Relaxed crystal structures

Zn2VO4 (Imma), relaxed in HSE06:
{"group": "Imma", "cell": {"a": 5.94, "b": 5.946, "c": 8.399}, "sites": [["Zn", "4a", 0, 0, 0], ["Zn", "4e", 0, 0.25, 0.617], ["V", "4c", 0.25, 0.25, 0.25], ["O", "8h", 0, 0.0278, 0.2531], ["O", "8i", 0.2395, 0.25, 0.0293]]}

NiGa2O4 (Imma), relaxed in HSE06:
{"group": "Imma", "cell": {"a": 5.791, "b": 5.905, "c": 8.248}, "sites": [["Ni", "4c", 0.25, 0.25, 0.25], ["Ga", "4a", 0, 0, 0], ["Ga", "4e", 0, 0.25, 0.6328], ["O", "8h", 0, 0.0069, 0.2369], ["O", "8i", 0.2351, 0.25, 0.0005]]}

Co2FeO4 (Imma), relaxed in HSE06:
{"group": "Imma", "cell": {"a": 5.798, "b": 5.86, "c": 8.247}, "sites": [["Co", "4c", 0.25, 0.25, 0.25], ["Co", "4e", 0, 0.25, 0.623], ["Fe", "4a", 0, 0, 0], ["O", "8h", 0, 0.0317, 0.2437], ["O", "8i", 0.2326, 0.25, 0.0178]]}

NiFe2O4 (Imma), relaxed in HSE06:
{"group": "Imma", "cell": {"a": 5.913, "b": 5.89, "c": 8.31}, "sites": [["Ni", "4a", 0, 0, 0], ["Fe", "4c", 0.25, 0.25, 0.25], ["Fe", "4e", 0, 0.25, 0.6208], ["O", "8h", 0, 0.0145, 0.2487], ["O", "8i", 0.2419, 0.25, 0.0098]]}

FeGa2O4 (Imma), relaxed in HSE06:
{"group": "Imma", "cell": {"a": 5.782, "b": 5.986, "c": 8.413}, "sites": [["Fe", "4c", 0.25, 0.25, 0.25], ["Ga", "4a", 0, 0, 0], ["Ga", "4e", 0, 0.25, 0.6356], ["O", "8h", 0, 0.0009, 0.2342], ["O", "8i", 0.2354, 0.25, 0.9967]]}

ZnGa2O4 (Imma), relaxed in HSE06:
{"group": "Imma", "cell": {"a": 5.817, "b": 5.936, "c": 8.33}, "sites": [["Zn", "4c", 0.25, 0.25, 0.25], ["Ga", "4a", 0, 0, 0], ["Ga", "4e", 0, 0.25, 0.6349], ["O", "8h", 0, 0.0046, 0.2351], ["O", "8i", 0.2352, 0.25, 0.9975]]}
